Relaxed surfaces of MgAlSbTe (Pna21)

Miller indices refer to the conventional cell with roughly a = 7.7 Å, b = 9.0 Å, c = 7.3 Å. A slab's termination, or an adsorbate's site, needn't be the most stable one. Unless it was free, the lattice is the bulk crystal's, which may come from another functional.

A (010) slab (8 Al, 8 Mg, 8 Sb and 8 Te atoms), relaxed in r2SCAN:
32
Lattice="7.3376 0 0 0 7.6955 0 0 0 30.2867" pbc="T T F"
Te 6.619 7.075 7.023
Sb 2.701 4.264 7.106
Mg 4.02 6.576 7.812
Al 0.297 4.852 7.891
Mg 7.299 0.656 9.445
Al 3.674 3.344 9.362
Sb 6.324 3.259 9.466
Te 2.846 0.729 9.623
Te 2.81 4.573 11.647
Mg 7.274 4.51 11.785
Sb 6.347 7.129 11.791
Al 3.709 7.14 11.858
Al 0.038 0.555 13.919
Sb 2.668 0.578 13.97
Mg 3.621 3.178 14.017
Te 6.482 3.116 14.15
Te 6.482 6.964 16.136
Sb 2.668 4.426 16.317
Mg 3.621 7.026 16.27
Al 0.038 4.403 16.368
Al 3.709 3.292 18.429
Mg 7.274 0.662 18.501
Sb 6.347 3.281 18.495
Te 2.81 0.725 18.639
Te 2.846 4.576 20.663
Mg 7.299 4.503 20.841
Sb 6.324 7.107 20.821
Al 3.674 7.192 20.925
Al 0.297 1.004 22.396
Mg 4.02 2.728 22.474
Sb 2.701 0.416 23.181
Te 6.619 3.228 23.264

A (110) slab (8 Al, 8 Mg, 8 Sb and 8 Te atoms), relaxed in r2SCAN with the first 12 atoms held:
32
Lattice="7.3376 0 0 0 11.8431 0 0 0 25.0191" pbc="T T F"
Al 3.753 6.335 10.591
Sb 6.385 6.32 10.596
Sb 2.716 1.143 11.467
Al 0.084 1.15 11.453
Te 6.536 10.471 11.92
Mg 3.673 10.43 12.01
Mg 0.004 5.386 13.037
Te 2.867 5.481 13.009
Te 6.536 2.677 13.52
Mg 3.673 2.773 13.493
Mg 0.004 9.572 14.52
Te 2.867 9.53 14.61
Te 2.999 0.629 7.034
Te 6.646 9.401 7.58
Mg 0.455 0.03 7.879
Mg 4.069 10.183 8.165
Te 3.012 4.6 8.657
Sb 6.354 1.974 9.189
Al 3.682 2.055 9.191
Mg 0.321 4.386 9.164
Al 0.065 8.68 10.019
Sb 2.716 8.681 10.052
Sb 6.364 7.025 15.064
Al 3.717 6.972 15.166
Al 0.038 1.69 15.936
Al 4.133 11.512 15.867
Sb 2.705 1.821 15.969
Sb 6.528 11.169 16.68
Al 0.384 5.682 16.796
Mg 3.959 3.906 17.255
Sb 2.765 6.371 17.534
Te 6.667 3.504 17.804

A (100) slab (8 Al, 8 Mg, 8 Sb and 8 Te atoms), relaxed in r2SCAN:
32
Lattice="7.3376 0 0 0 9.0021 0 0 0 27.297" pbc="T T F"
Te 6.681 3.292 7.038
Sb 6.466 7.935 7.021
Mg 4.113 3.357 7.886
Al 4.084 8.024 7.908
Al 7.29 1.066 8.344
Sb 2.632 1.096 8.387
Mg 7.207 5.655 8.487
Te 2.815 5.768 8.635
Mg 3.6 1.12 11.037
Te 6.475 1.197 10.977
Sb 6.319 5.553 11.134
Al 3.691 5.535 11.215
Al 0.006 3.426 12.256
Sb 2.642 3.406 12.303
Mg 7.264 7.84 12.394
Te 2.794 7.76 12.463
Te 6.463 3.259 14.834
Mg 3.595 3.339 14.903
Al 3.675 7.927 15.041
Sb 6.311 7.907 14.994
Al 0.022 1.034 16.082
Sb 2.65 1.052 16.163
Mg 7.268 5.621 16.26
Te 2.807 5.698 16.32
Te 6.484 1.267 18.662
Mg 3.538 1.154 18.81
Sb 6.301 5.597 18.91
Al 3.621 5.567 18.953
Al 0.415 3.523 19.389
Mg 0.444 7.858 19.411
Sb 2.797 3.434 20.276
Te 3.012 7.793 20.259

A (210) slab (12 Al, 12 Mg, 12 Sb and 12 Te atoms), relaxed in r2SCAN with the first 16 atoms held:
48
Lattice="7.3376 0 0 0 19.58 0 0 0 24.2198" pbc="T T F"
Al 3.753 10.93 10.71
Sb 6.385 10.941 10.698
Mg 0.004 13.542 10.944
Te 2.867 13.476 11.018
Te 6.536 18.564 11.468
Mg 3.673 18.663 11.471
Mg 0.004 1.713 11.816
Te 2.867 1.812 11.818
Mg 3.673 6.834 12.342
Te 6.536 6.9 12.269
Al 0.084 9.446 12.577
Sb 2.716 9.435 12.589
Sb 6.385 14.636 13.303
Al 3.753 14.652 13.303
Al 0.084 17.026 13.522
Sb 2.716 17.043 13.521
Sb 6.457 18.988 6.919
Te 2.969 2.215 7.452
Te 6.673 7.207 7.808
Al 4.081 19.438 7.803
Mg 0.238 1.718 7.889
Te 3.02 10.287 8.22
Mg 4.088 7.756 8.592
Te 6.724 15.04 8.65
Mg 0.456 9.492 8.829
Al 7.331 17.601 8.989
Sb 2.673 17.653 9.018
Mg 4.126 15.355 9.341
Al 3.783 3.348 9.736
Sb 6.419 3.364 9.762
Al 0.099 5.784 9.912
Sb 2.746 5.752 9.941
Sb 6.372 2.736 14.235
Al 3.723 2.612 14.323
Te 2.886 5.236 14.547
Mg 0 5.338 14.599
Mg 0.435 12.807 14.788
Te 6.515 10.274 15.002
Mg 3.563 10.464 15.052
Te 3.036 13.201 15.429
Mg 3.896 18.629 15.428
Al 0.367 0.933 15.508
Te 6.626 18.136 15.835
Al 4.041 6.898 16.328
Sb 2.754 1.352 16.413
Al 0.386 8.376 16.495
Sb 6.435 6.244 17.101
Sb 2.786 8.929 17.303

A (320) slab (20 Al, 20 Mg, 20 Sb and 20 Te atoms), relaxed in r2SCAN with the first 32 atoms held:
80
Lattice="7.3376 0 0 0 31.0843 0 0 0 25.5135" pbc="T T F"
Te 6.536 27.789 11.521
Sb 2.716 30.344 11.549
Al 0.084 30.354 11.537
Al 0.084 6.908 11.612
Sb 2.716 6.924 11.61
Te 6.536 19.833 11.626
Mg 3.673 19.931 11.617
Mg 3.673 27.731 11.601
Al 3.753 4.524 11.666
Sb 6.385 4.508 11.668
Al 3.753 12.162 11.741
Sb 6.385 12.172 11.728
Mg 0.004 14.784 11.677
Mg 0.004 22.584 11.66
Te 2.867 22.683 11.652
Te 2.867 14.727 11.757
Te 6.536 8.336 13.749
Mg 3.673 0.478 13.846
Mg 3.673 8.278 13.83
Al 0.084 10.901 13.765
Sb 2.716 10.891 13.778
Al 0.084 18.539 13.841
Sb 2.716 18.555 13.839
Te 6.536 0.38 13.855
Mg 0.004 3.131 13.889
Te 2.867 3.23 13.88
Sb 6.385 16.139 13.896
Al 3.753 16.155 13.894
Mg 0.004 26.416 13.905
Al 3.753 23.793 13.97
Sb 6.385 23.803 13.957
Te 2.867 26.358 13.986
Te 6.657 27.574 7.049
Sb 6.453 19.734 7.059
Te 3.008 30.686 7.1
Te 2.963 22.586 7.264
Mg 0.233 22.141 7.76
Mg 4.08 28.224 7.782
Mg 0.461 29.946 7.81
Al 4.076 20.283 7.881
Te 6.722 16.009 9.225
Te 6.662 8.09 9.346
Al 7.327 18.592 9.274
Sb 2.669 18.65 9.295
Al 0.088 26.411 9.304
Sb 2.737 26.381 9.345
Te 3.017 3.191 9.436
Te 3.01 11.216 9.351
Al 3.777 23.969 9.405
Sb 6.413 23.989 9.435
Sb 6.357 0.513 9.473
Al 3.685 0.59 9.489
Mg 0.328 2.885 9.897
Mg 4.126 16.406 9.882
Mg 4.073 8.743 10.023
Mg 0.448 10.488 10.056
Al 0.404 22.186 15.432
Mg 3.923 20.349 15.542
Mg 0.435 14.488 15.578
Al 4.14 28.067 15.594
Te 6.644 19.875 16.034
Al 0.042 30.045 16.039
Te 6.517 11.993 16.082
Mg 3.564 12.191 16.11
Sb 2.709 30.16 16.1
Sb 6.385 4.422 16.18
Te 2.892 6.945 16.209
Mg 0.005 7.052 16.247
Te 3.036 14.953 16.171
Sb 2.796 22.762 16.21
Al 3.734 4.315 16.273
Sb 6.534 27.582 16.33
Al 0.388 2.75 17.62
Mg 3.958 0.899 17.744
Al 4.046 8.798 17.791
Al 0.39 10.282 17.785
Te 6.672 0.417 18.199
Sb 2.773 3.273 18.479
Sb 2.789 10.927 18.524
Sb 6.44 8.233 18.633

A (210) slab (24 Al, 24 Mg, 24 Sb and 24 Te atoms), relaxed in r2SCAN:
96
Lattice="7.3376 0 0 0 39.16 0 0 0 25.1528" pbc="T T F"
Sb 6.355 0.244 6.908
Sb 2.674 2.884 7.166
Al 3.96 0.749 7.765
Sb 6.365 27.283 7.761
Al 0.281 2.234 7.947
Sb 6.346 7.737 7.871
Te 2.866 30.05 8.328
Te 2.87 10.495 8.451
Al 3.987 27.696 8.645
Te 6.59 15.463 8.739
Mg 0.13 29.592 8.748
Te 6.611 35.148 8.666
Al 3.96 8.129 8.779
Mg 0.14 10.026 8.902
Te 2.935 18.486 9.106
Mg 7.169 37.862 9.13
Te 2.766 38.022 9.275
Mg 4.02 35.488 9.39
Mg 4 15.962 9.525
Te 6.611 23.344 9.495
Mg 3.598 3.752 9.67
Te 6.476 3.848 9.778
Mg 0.36 17.753 9.781
Sb 2.579 25.883 9.818
Al 7.238 25.901 9.83
Al 7.313 6.462 9.949
Sb 2.62 6.337 10.052
Mg 4.035 23.61 10.305
Al 3.686 31.183 10.606
Sb 6.319 31.269 10.595
Al 3.676 11.592 10.757
Sb 6.318 11.641 10.803
Sb 2.627 33.58 10.768
Al 7.323 33.701 10.756
Sb 2.651 14.002 10.914
Al 0.007 14.063 10.85
Al 3.685 19.115 11.572
Sb 6.34 19.274 11.626
Sb 6.303 38.838 11.602
Al 3.667 38.822 11.737
Mg 7.262 21.937 11.799
Te 2.797 2.205 12.002
Mg 7.255 2.269 12.016
Te 2.815 21.695 11.963
Mg 3.554 26.911 12.261
Te 6.452 26.856 12.299
Te 6.455 7.262 12.444
Mg 3.568 7.296 12.493
Mg 7.237 29.635 12.66
Te 2.787 29.669 12.709
Mg 7.223 10.02 12.892
Te 2.783 10.075 12.854
Mg 3.586 34.663 13.137
Te 6.484 15.236 13.189
Te 6.466 34.727 13.151
Mg 3.593 14.994 13.354
Al 7.335 37.269 13.416
Sb 2.671 17.657 13.527
Al 0.016 17.816 13.581
Sb 2.634 37.253 13.551
Sb 6.32 22.929 14.239
Al 3.676 22.868 14.303
Sb 2.649 25.29 14.35
Al 3.654 3.23 14.397
Sb 6.296 3.352 14.385
Al 0.007 25.34 14.396
Al 0.017 5.748 14.547
Sb 2.65 5.662 14.558
Mg 0.366 13.321 14.848
Sb 6.289 30.595 15.101
Al 3.645 30.469 15.204
Al 3.57 11.031 15.323
Sb 6.248 11.048 15.334
Mg 4.029 19.178 15.372
Te 2.807 33.083 15.375
Mg 7.267 33.179 15.483
Mg 0.331 20.969 15.628
Te 2.943 13.587 15.658
Mg 0.351 1.444 15.763
Te 6.435 38.07 15.878
Te 6.603 18.446 16.047
Mg 3.5 38.23 16.023
Mg 3.809 26.906 16.251
Mg 3.798 7.339 16.405
Te 2.922 21.468 16.414
Al 0.291 28.802 16.373
Te 2.942 1.783 16.487
Al 0.318 9.236 16.508
Te 6.539 26.436 16.702
Te 6.535 6.881 16.825
Al 3.95 34.697 17.206
Sb 2.677 29.195 17.282
Sb 2.696 9.648 17.392
Al 0.291 36.182 17.388
Sb 6.343 34.048 17.986
Sb 2.686 36.688 18.245
